Relaxed structures: AgIn3Sb2Te2

In AgIn3Sb2Te2, every Ag atom was replaced by Li, Na or Au. Each began in the structure of AgIn3Sb2Te2, and the atoms and the lattice relaxed within its symmetry.

AgIn3Sb2Te2 (P-4m2), relaxed in optB86b-vdW (VASP):
{"group": "P-4m2", "cell": {"a": 4.626, "c": 13.022}, "sites": [["Ag", "1a", 0, 0, 0], ["In", "1d", 0, 0, 0.5], ["In", "2f", 0.5, 0.5, 0.2471], ["Sb", "2g", 0, 0.5, 0.3732], ["Te", "2g", 0, 0.5, 0.8823]]}

LiIn3Sb2Te2 (P-4m2), relaxed in r2SCAN (our DFT code):
{"group": "P-4m2", "cell": {"a": 4.593, "c": 12.991}, "sites": [["In", "1d", 0, 0, 0.5], ["In", "2f", 0.5, 0.5, 0.2466], ["Li", "1a", 0, 0, 0], ["Sb", "2g", 0, 0.5, 0.3731], ["Te", "2g", 0, 0.5, 0.8819]]}

LiIn3Sb2Te2 (P-4m2), relaxed in optB86b-vdW (VASP):
{"group": "P-4m2", "cell": {"a": 4.609, "c": 12.919}, "sites": [["In", "1d", 0, 0, 0.5], ["In", "2f", 0.5, 0.5, 0.2445], ["Li", "1a", 0, 0, 0], ["Sb", "2g", 0, 0.5, 0.3721], ["Te", "2g", 0, 0.5, 0.8857]]}

LiIn3Sb2Te2 (P-4m2), relaxed in r2SCAN+SOC (our DFT code):
{"group": "P-4m2", "cell": {"a": 4.593, "c": 12.992}, "sites": [["In", "1d", 0, 0, 0.5], ["In", "2f", 0.5, 0.5, 0.2467], ["Li", "1a", 0, 0, 0], ["Sb", "2g", 0, 0.5, 0.3732], ["Te", "2g", 0, 0.5, 0.8819]]}

NaIn3Sb2Te2 (P-4m2), relaxed in r2SCAN (our DFT code):
{"group": "P-4m2", "cell": {"a": 4.609, "c": 13.919}, "sites": [["In", "1d", 0, 0, 0.5], ["In", "2f", 0.5, 0.5, 0.2643], ["Na", "1a", 0, 0, 0], ["Sb", "2g", 0, 0.5, 0.382], ["Te", "2g", 0, 0.5, 0.8546]]}

NaIn3Sb2Te2 (P-4m2), relaxed in optB86b-vdW (VASP):
{"group": "P-4m2", "cell": {"a": 4.619, "c": 13.927}, "sites": [["In", "1d", 0, 0, 0.5], ["In", "2f", 0.5, 0.5, 0.2631], ["Na", "1a", 0, 0, 0], ["Sb", "2g", 0, 0.5, 0.3815], ["Te", "2g", 0, 0.5, 0.8567]]}

NaIn3Sb2Te2 (P-4m2), relaxed in r2SCAN+SOC (our DFT code):
{"group": "P-4m2", "cell": {"a": 4.609, "c": 13.922}, "sites": [["In", "1d", 0, 0, 0.5], ["In", "2f", 0.5, 0.5, 0.2644], ["Na", "1a", 0, 0, 0], ["Sb", "2g", 0, 0.5, 0.382], ["Te", "2g", 0, 0.5, 0.8546]]}

AuIn3Sb2Te2 (P-4m2), relaxed in r2SCAN (our DFT code):
{"group": "P-4m2", "cell": {"a": 4.609, "c": 12.936}, "sites": [["Au", "1a", 0, 0, 0], ["In", "1d", 0, 0, 0.5], ["In", "2f", 0.5, 0.5, 0.2459], ["Sb", "2g", 0, 0.5, 0.3725], ["Te", "2g", 0, 0.5, 0.8848]]}

AuIn3Sb2Te2 (P-4m2), relaxed in optB86b-vdW (VASP):
{"group": "P-4m2", "cell": {"a": 4.63, "c": 12.924}, "sites": [["Au", "1a", 0, 0, 0], ["In", "1d", 0, 0, 0.5], ["In", "2f", 0.5, 0.5, 0.2453], ["Sb", "2g", 0, 0.5, 0.3722], ["Te", "2g", 0, 0.5, 0.8865]]}

AuIn3Sb2Te2 (P-4m2), relaxed in r2SCAN+SOC (our DFT code):
{"group": "P-4m2", "cell": {"a": 4.607, "c": 12.916}, "sites": [["Au", "1a", 0, 0, 0], ["In", "1d", 0, 0, 0.5], ["In", "2f", 0.5, 0.5, 0.2454], ["Sb", "2g", 0, 0.5, 0.3722], ["Te", "2g", 0, 0.5, 0.8858]]}

AuIn3Sb2Te2 (P-4m2), relaxed in optB88-vdW (SIESTA):
{"group": "P-4m2", "cell": {"a": 4.694, "c": 13.139}, "sites": [["Au", "1a", 0, 0, 0], ["In", "1d", 0, 0, 0.5], ["In", "2f", 0.5, 0.5, 0.2471], ["Sb", "2g", 0, 0.5, 0.3731], ["Te", "2g", 0, 0.5, 0.8832]]}

AuIn3Sb2Te2 (P-4m2), held on the lattice of AgIn3Sb2Te2, relaxed in r2SCAN (our DFT code):
{"group": "P-4m2", "cell": {"a": 4.608, "c": 13.065}, "sites": [["Au", "1a", 0, 0, 0], ["In", "1d", 0, 0, 0.5], ["In", "2f", 0.5, 0.5, 0.2461], ["Sb", "2g", 0, 0.5, 0.3725], ["Te", "2g", 0, 0.5, 0.8846]]}

AuIn3Sb2Te2 (P-4m2), held on the lattice of AgIn3Sb2Te2, relaxed in PBEsol (our DFT code):
{"group": "P-4m2", "cell": {"a": 4.584, "c": 12.896}, "sites": [["Au", "1a", 0, 0, 0], ["In", "1d", 0, 0, 0.5], ["In", "2f", 0.5, 0.5, 0.2451], ["Sb", "2g", 0, 0.5, 0.3721], ["Te", "2g", 0, 0.5, 0.8868]]}

AuIn3Sb2Te2 (P-4m2), held on the lattice of AgIn3Sb2Te2, relaxed in optB86b-vdW (VASP):
{"group": "P-4m2", "cell": {"a": 4.626, "c": 13.024}, "sites": [["Au", "1a", 0, 0, 0], ["In", "1d", 0, 0, 0.5], ["In", "2f", 0.5, 0.5, 0.2454], ["Sb", "2g", 0, 0.5, 0.3722], ["Te", "2g", 0, 0.5, 0.8863]]}

AuIn3Sb2Te2 (P-4m2), held on the lattice of AgIn3Sb2Te2, relaxed in r2SCAN+SOC (our DFT code):
{"group": "P-4m2", "cell": {"a": 4.61, "c": 13.072}, "sites": [["Au", "1a", 0, 0, 0], ["In", "1d", 0, 0, 0.5], ["In", "2f", 0.5, 0.5, 0.2455], ["Sb", "2g", 0, 0.5, 0.3723], ["Te", "2g", 0, 0.5, 0.8856]]}
